Relaxed structures: ZrNi6Si4

In ZrNi6Si4, one Si atom in 12 (6-fold site) was replaced by Al, Ga or Sn. All runs used one cell of 33 atoms, in which the atoms and the lattice relaxed.

ZrNi6Si4 (P-6m2), relaxed in BEEF-vdW (VASP):
{"group": "P-6m2", "cell": {"a": 6.603, "c": 3.621}, "sites": [["Ni", "3j", 0.0697, 0.5349, 0], ["Ni", "3k", 0.4038, 0.2019, 0.5], ["Si", "1e", "2/3", "1/3", 0], ["Si", "3k", 0.1929, 0.3858, 0.5], ["Zr", "1a", 0, 0, 0]]}

Al substituting for Si (6-fold site) in ZrNi6Si4 (P-6m2), 1 in 12, relaxed in r2SCAN (our DFT code):
33
Lattice="-3.2642 5.6583 3.6015 -3.2676 -5.6596 3.6004 6.5324 0.0022 3.6015" pbc="T T T"
Ni -1.28 -3.027 3.605
Ni 1.287 -2.976 3.551
Si -3.252 -1.891 3.6
Zr -0.008 0.005 3.601
Ni -3.257 0.388 3.599
Ni -1.964 2.627 3.603
Ni 1.981 2.623 3.597
Si 0.012 3.762 3.602
Ni 3.221 0.374 3.651
Si -1.377 -4.572 5.402
Al 1.307 -4.527 5.401
Ni -3.263 -3.372 5.4
Ni 3.308 -3.348 5.402
Si 0.003 -2.181 5.401
Ni 1.985 -1.158 5.412
Ni -4.543 -1.15 5.401
Ni -1.979 -1.147 5.403
Ni 4.558 -1.131 5.4
Si -4.639 1.091 5.388
Si -1.899 1.09 5.418
Si 1.886 1.089 5.415
Si 4.639 1.103 5.385
Ni -0.006 2.277 5.404
Si -3.264 3.481 5.389
Si 3.269 3.475 5.415
Ni -1.268 4.52 5.392
Ni 1.289 4.468 5.402
Ni 1.289 -2.972 7.249
Zr -6.512 -0.002 7.198
Zr 0.011 -0.016 7.206
Ni -3.313 0.369 7.155
Ni 1.983 2.629 7.203
Si 0.009 3.769 7.203

Al substituting for Si (6-fold site) in ZrNi6Si4 (P-6m2), 1 in 12, relaxed in PBEsol (our DFT code):
33
Lattice="-3.2633 5.6516 3.5866 -3.2622 -5.6504 3.5855 6.5261 -0.0002 3.5866" pbc="T T T"
Ni 1.282 -2.973 3.538
Ni -1.278 -3.023 3.589
Si -3.248 -1.886 3.585
Zr -0.008 0.005 3.586
Ni -3.253 0.391 3.584
Ni 3.216 0.377 3.635
Ni -1.965 2.622 3.588
Ni 1.979 2.619 3.584
Si 0.01 3.757 3.587
Si -1.378 -4.567 5.38
Al 1.32 -4.529 5.379
Ni -3.258 -3.366 5.377
Ni 3.306 -3.343 5.379
Si 0.004 -2.172 5.378
Ni 1.984 -1.157 5.388
Ni -4.537 -1.147 5.379
Ni -1.976 -1.145 5.381
Ni 4.554 -1.131 5.376
Si -4.643 1.086 5.365
Si -1.891 1.084 5.397
Si 1.877 1.084 5.393
Si 4.642 1.096 5.362
Ni -0.007 2.274 5.383
Si -3.263 3.485 5.366
Si 3.264 3.478 5.394
Ni -1.269 4.513 5.371
Ni 1.285 4.461 5.38
Ni -3.313 0.373 7.127
Ni 1.285 -2.968 7.217
Zr -6.502 -0.001 7.171
Zr 0.014 -0.019 7.174
Ni 1.981 2.624 7.173
Si 0.007 3.764 7.173

Al substituting for Si (6-fold site) in ZrNi6Si4 (P-6m2), 1 in 12, relaxed in BEEF-vdW (VASP):
33
Lattice="-3.3093 5.7309 3.6288 -3.3079 -5.7295 3.6277 6.6178 -0.0005 3.6288" pbc="T T T"
Ni -1.295 -3.065 3.629
Ni 1.301 -3.013 3.579
Si -3.293 -1.913 3.627
Zr -0.007 0.005 3.628
Ni -3.298 0.396 3.627
Ni -1.992 2.659 3.63
Ni 2.007 2.655 3.627
Si 0.01 3.809 3.629
Ni 3.261 0.38 3.678
Si -1.397 -4.631 5.443
Al 1.326 -4.585 5.442
Ni -3.303 -3.417 5.44
Ni 3.348 -3.398 5.443
Si 0.005 -2.203 5.441
Ni -4.604 -1.161 5.442
Ni -2 -1.159 5.445
Ni 4.622 -1.146 5.439
Si -4.707 1.103 5.428
Si 4.706 1.111 5.424
Ni -0.006 2.302 5.447
Si -3.309 3.533 5.428
Ni 1.308 4.531 5.443
Ni -1.29 4.578 5.433
Ni 2.009 -1.171 5.453
Si -1.918 1.1 5.461
Si 1.904 1.099 5.457
Si 3.31 3.525 5.458
Ni -3.358 0.377 7.211
Ni 1.304 -3.01 7.303
Zr -6.593 -0.001 7.254
Zr 0.015 -0.019 7.259
Ni 2.009 2.661 7.257
Si 0.008 3.816 7.257

Al substituting for Si (6-fold site) in ZrNi6Si4 (P-6m2), 1 in 12, relaxed in HSE06 (our DFT code):
33
Lattice="-3.2708 5.6668 3.5715 -3.2718 -5.6669 3.5707 6.543 0.0008 3.5715" pbc="T T T"
Ni 1.292 -2.975 3.522
Ni -1.284 -3.029 3.576
Si -3.256 -1.894 3.57
Zr -0.009 0.006 3.571
Ni -3.263 0.385 3.568
Ni 3.223 0.369 3.621
Ni -1.964 2.634 3.574
Ni 1.981 2.627 3.566
Si 0.012 3.767 3.573
Si -4.658 1.087 5.343
Si 4.66 1.096 5.338
Si -3.271 3.502 5.344
Ni -1.275 4.53 5.346
Si -1.393 -4.585 5.358
Al 1.315 -4.537 5.357
Ni -3.269 -3.382 5.353
Ni 3.312 -3.363 5.357
Si 0.002 -2.167 5.356
Ni 1.983 -1.159 5.368
Ni -4.555 -1.148 5.357
Ni -1.977 -1.144 5.36
Ni 4.571 -1.131 5.353
Si -1.889 1.084 5.377
Si 1.875 1.083 5.37
Ni -0.006 2.274 5.361
Si 3.273 3.492 5.371
Ni 1.298 4.481 5.357
Zr -6.517 -0.003 7.138
Zr 0.016 -0.019 7.147
Ni -3.321 0.366 7.097
Ni 1.983 2.634 7.143
Si 0.01 3.773 7.143
Ni 1.294 -2.973 7.188

Ga substituting for Si (6-fold site) in ZrNi6Si4 (P-6m2), 1 in 12, relaxed in r2SCAN (our DFT code):
33
Lattice="-3.267 5.6618 3.5988 -3.2693 -5.6627 3.598 6.5368 0.0016 3.5988" pbc="T T T"
Ni -1.288 -3.026 3.604
Ni 1.279 -2.975 3.551
Si -3.258 -1.884 3.598
Zr -0.009 0.006 3.599
Ni -3.261 0.392 3.596
Ni 3.216 0.38 3.646
Ni -1.97 2.629 3.601
Ni 1.976 2.629 3.593
Si 0.003 3.764 3.599
Si -1.372 -4.57 5.4
Ga 1.367 -4.564 5.398
Ni -3.266 -3.373 5.392
Ni 3.33 -3.333 5.399
Si 0.002 -2.189 5.395
Ni 1.984 -1.152 5.405
Ni -4.548 -1.149 5.398
Ni -1.981 -1.147 5.403
Ni 4.561 -1.125 5.393
Si -4.64 1.092 5.386
Si -1.905 1.09 5.414
Si 1.887 1.094 5.407
Si 4.641 1.107 5.381
Ni -0.011 2.275 5.403
Si -3.271 3.481 5.388
Si 3.272 3.474 5.41
Ni 1.284 4.445 5.397
Ni -1.277 4.52 5.391
Ni 1.284 -2.97 7.24
Zr -6.509 -0.007 7.2
Zr 0.019 -0.02 7.194
Ni -3.322 0.372 7.154
Ni 1.981 2.632 7.197
Si 0.003 3.774 7.197

Ga substituting for Si (6-fold site) in ZrNi6Si4 (P-6m2), 1 in 12, relaxed in PBEsol (our DFT code):
33
Lattice="-3.2631 5.6541 3.5841 -3.2646 -5.6545 3.5833 6.5282 0.0011 3.5841" pbc="T T T"
Ni 1.275 -2.974 3.539
Ni -1.285 -3.022 3.588
Si -3.253 -1.881 3.583
Zr -0.008 0.005 3.584
Ni -3.256 0.394 3.581
Ni 3.213 0.383 3.629
Ni -1.969 2.623 3.587
Ni 1.975 2.625 3.58
Si 0.003 3.759 3.584
Si -1.374 -4.567 5.378
Ga 1.372 -4.562 5.375
Ni -3.26 -3.368 5.37
Ni 3.323 -3.328 5.377
Si 0.003 -2.181 5.373
Ni 1.982 -1.15 5.382
Ni -4.541 -1.148 5.375
Ni -1.977 -1.146 5.381
Ni 4.555 -1.125 5.37
Si -4.641 1.086 5.364
Si -1.896 1.084 5.393
Si 1.877 1.089 5.386
Si 4.642 1.101 5.359
Ni -0.011 2.272 5.381
Si -3.267 3.484 5.366
Si 3.267 3.478 5.388
Ni 1.281 4.441 5.375
Ni -1.276 4.513 5.37
Ni -3.317 0.375 7.127
Ni 1.281 -2.967 7.208
Zr -6.502 -0.005 7.171
Zr 0.018 -0.02 7.164
Ni 1.98 2.628 7.168
Si 0.002 3.769 7.168

Ga substituting for Si (6-fold site) in ZrNi6Si4 (P-6m2), 1 in 12, relaxed in BEEF-vdW (VASP):
33
Lattice="-3.3127 5.7363 3.6266 -3.3109 -5.7346 3.6256 6.6241 -0.0007 3.6266" pbc="T T T"
Ni -1.302 -3.065 3.63
Ni 1.294 -3.011 3.578
Si -3.299 -1.906 3.625
Zr -0.01 0.006 3.626
Ni -3.303 0.4 3.623
Ni -1.998 2.661 3.629
Ni 2.003 2.661 3.623
Si 0.002 3.811 3.627
Ni 3.255 0.385 3.674
Si -1.396 -4.631 5.442
Ga 1.388 -4.624 5.439
Ni -3.309 -3.42 5.432
Ni 3.375 -3.381 5.441
Si 0.002 -2.209 5.436
Ni -4.61 -1.161 5.439
Ni -2.003 -1.159 5.446
Ni 2.008 -1.167 5.446
Ni 4.627 -1.139 5.433
Si -4.708 1.103 5.426
Si 4.708 1.117 5.42
Ni -0.012 2.299 5.446
Si -3.316 3.535 5.428
Ni 1.304 4.505 5.438
Ni -1.298 4.581 5.433
Si -1.925 1.101 5.459
Si 1.905 1.104 5.451
Si 3.315 3.525 5.453
Zr 0.025 -0.024 7.247
Ni -3.37 0.379 7.209
Ni 1.3 -3.005 7.295
Zr -6.59 -0.007 7.258
Ni 2.009 2.664 7.253
Si 0.003 3.822 7.253

Ga substituting for Si (6-fold site) in ZrNi6Si4 (P-6m2), 1 in 12, relaxed in HSE06 (our DFT code):
33
Lattice="-3.2715 5.6706 3.5703 -3.2747 -5.672 3.5696 6.5466 0.0021 3.5703" pbc="T T T"
Ni 1.284 -2.972 3.52
Ni -1.291 -3.028 3.577
Si -3.261 -1.888 3.57
Zr -0.009 0.005 3.57
Ni -3.266 0.388 3.567
Ni 3.216 0.374 3.62
Ni -1.968 2.635 3.573
Ni 1.977 2.633 3.563
Si 0.005 3.769 3.57
Ni -3.272 -3.386 5.348
Ni 4.575 -1.124 5.349
Si -4.658 1.086 5.343
Si 4.661 1.101 5.337
Si -3.275 3.502 5.345
Ni -1.282 4.531 5.346
Si -1.389 -4.584 5.357
Ga 1.367 -4.57 5.355
Ni 3.335 -3.346 5.357
Si 0.001 -2.177 5.353
Ni 1.982 -1.153 5.364
Ni -4.56 -1.149 5.355
Ni -1.978 -1.145 5.362
Si -1.895 1.084 5.373
Si 1.876 1.088 5.366
Ni -0.01 2.271 5.361
Si 3.277 3.494 5.368
Ni 1.294 4.455 5.354
Zr -6.516 -0.008 7.142
Zr 0.021 -0.022 7.138
Ni -3.33 0.367 7.094
Ni 1.983 2.637 7.14
Si 0.005 3.779 7.14
Ni 1.289 -2.969 7.186

Sn substituting for Si (6-fold site) in ZrNi6Si4 (P-6m2), 1 in 12, relaxed in r2SCAN (our DFT code):
33
Lattice="-3.3145 5.7026 3.6173 -3.2789 -5.6793 3.6128 6.5958 -0.0191 3.6173" pbc="T T T"
Ni 1.271 -2.932 3.531
Ni -1.292 -3.032 3.635
Si -3.266 -1.864 3.613
Zr -0.027 0.018 3.616
Ni -3.288 0.411 3.604
Ni -1.999 2.645 3.627
Si -0.017 3.763 3.619
Ni 3.177 0.368 3.701
Zr -3.216 5.655 3.65
Si -1.421 -4.586 5.437
Sn 1.427 -4.608 5.422
Ni -3.296 -3.37 5.405
Ni 3.472 -3.312 5.431
Si -0.016 -2.153 5.408
Ni 2.013 -1.167 5.427
Ni -4.577 -1.142 5.422
Ni -2.007 -1.137 5.439
Ni 4.618 -1.118 5.41
Si -4.666 1.109 5.397
Si 1.888 1.109 5.437
Si 4.679 1.109 5.397
Ni -0.035 2.265 5.439
Si -3.329 3.516 5.412
Ni 1.292 4.355 5.418
Ni -1.296 4.546 5.422
Si -1.934 1.099 5.452
Si 3.304 3.471 5.452
Ni -1.298 -3.041 7.209
Zr 0.092 -0.059 7.199
Ni -3.415 0.371 7.162
Ni 2 2.636 7.233
Si 0.001 3.79 7.233
Ni 1.29 -2.924 7.3

Sn substituting for Si (6-fold site) in ZrNi6Si4 (P-6m2), 1 in 12, relaxed in PBEsol (our DFT code):
33
Lattice="-3.3091 5.6932 3.6024 -3.2735 -5.6699 3.5979 6.585 -0.0191 3.6024" pbc="T T T"
Ni 1.267 -2.931 3.519
Ni -1.289 -3.029 3.618
Si -3.259 -1.86 3.598
Zr -0.026 0.017 3.601
Ni -3.281 0.413 3.589
Ni -1.997 2.638 3.613
Si -0.017 3.755 3.603
Zr -3.214 5.65 3.635
Ni 3.173 0.371 3.683
Si -1.42 -4.582 5.414
Sn 1.431 -4.604 5.4
Ni -3.288 -3.365 5.381
Ni 3.463 -3.307 5.409
Si -0.014 -2.146 5.385
Ni 2.01 -1.165 5.404
Ni -4.569 -1.14 5.4
Ni -2.002 -1.137 5.418
Ni 4.61 -1.116 5.386
Si -4.666 1.102 5.374
Si -1.925 1.093 5.431
Si 1.878 1.102 5.416
Si 4.678 1.105 5.373
Ni -0.036 2.262 5.418
Si -3.323 3.518 5.389
Si 3.299 3.474 5.431
Ni 1.288 4.351 5.395
Ni -1.294 4.538 5.4
Ni -3.409 0.372 7.135
Ni -1.293 -3.036 7.182
Zr 0.087 -0.058 7.169
Ni 1.998 2.631 7.203
Si 0 3.785 7.203
Ni 1.286 -2.92 7.267

Sn substituting for Si (6-fold site) in ZrNi6Si4 (P-6m2), 1 in 12, relaxed in BEEF-vdW (VASP):
33
Lattice="-3.3572 5.7766 3.6457 -3.3213 -5.7526 3.6406 6.6812 -0.0191 3.6457" pbc="T T T"
Ni 1.286 -2.968 3.558
Si -3.304 -1.886 3.642
Zr -0.027 0.018 3.644
Ni -3.328 0.419 3.632
Si -0.017 3.808 3.646
Ni -1.305 -3.072 3.662
Ni 3.215 0.373 3.73
Ni -2.025 2.676 3.656
Zr -3.256 5.729 3.679
Ni -3.337 -3.418 5.444
Ni 4.682 -1.13 5.449
Si -4.733 1.12 5.437
Si 4.744 1.123 5.436
Si -1.445 -4.652 5.478
Sn 1.444 -4.666 5.464
Ni 3.514 -3.358 5.476
Si -0.013 -2.172 5.45
Ni -4.639 -1.155 5.464
Ni -2.028 -1.15 5.485
Ni 2.037 -1.181 5.47
Si -1.956 1.11 5.497
Si 1.906 1.119 5.482
Ni -0.036 2.29 5.484
Si 3.347 3.523 5.497
Si -3.371 3.57 5.452
Ni 1.31 4.416 5.458
Ni -1.314 4.606 5.464
Ni -3.462 0.375 7.218
Ni -1.311 -3.084 7.266
Zr 0.093 -0.06 7.255
Ni 2.028 2.669 7.29
Si 0.002 3.839 7.29
Ni 1.306 -2.958 7.356

Sn substituting for Si (6-fold site) in ZrNi6Si4 (P-6m2), 1 in 12, relaxed in HSE06 (our DFT code):
33
Lattice="-3.319 5.7081 3.5889 -3.2816 -5.6839 3.5848 6.6029 -0.0203 3.5889" pbc="T T T"
Ni 1.277 -2.93 3.502
Ni -1.292 -3.032 3.61
Si -3.269 -1.87 3.585
Zr -0.021 0.014 3.588
Ni -1.996 2.652 3.6
Si -0.013 3.769 3.59
Zr -3.228 5.668 3.618
Ni 3.178 0.362 3.673
Si -1.435 -4.596 5.393
Sn 1.423 -4.609 5.38
Ni -3.299 -3.38 5.366
Ni 3.469 -3.327 5.388
Si -0.017 -2.141 5.367
Ni 2.01 -1.17 5.387
Ni -4.588 -1.138 5.38
Ni -2.003 -1.134 5.394
Ni 4.634 -1.124 5.369
Si -4.687 1.104 5.354
Si -1.921 1.094 5.408
Si 1.879 1.1 5.396
Si 4.696 1.099 5.356
Ni -0.028 2.26 5.395
Si -3.33 3.533 5.368
Si 3.304 3.49 5.41
Ni 1.298 4.37 5.376
Ni -1.299 4.555 5.377
Ni -1.301 -3.046 7.15
Zr 0.082 -0.056 7.146
Ni -3.416 0.371 7.103
Ni 1.294 -2.928 7.246
Ni 3.31 0.385 7.164
Ni 2.002 2.638 7.176
Si 0.004 3.791 7.176
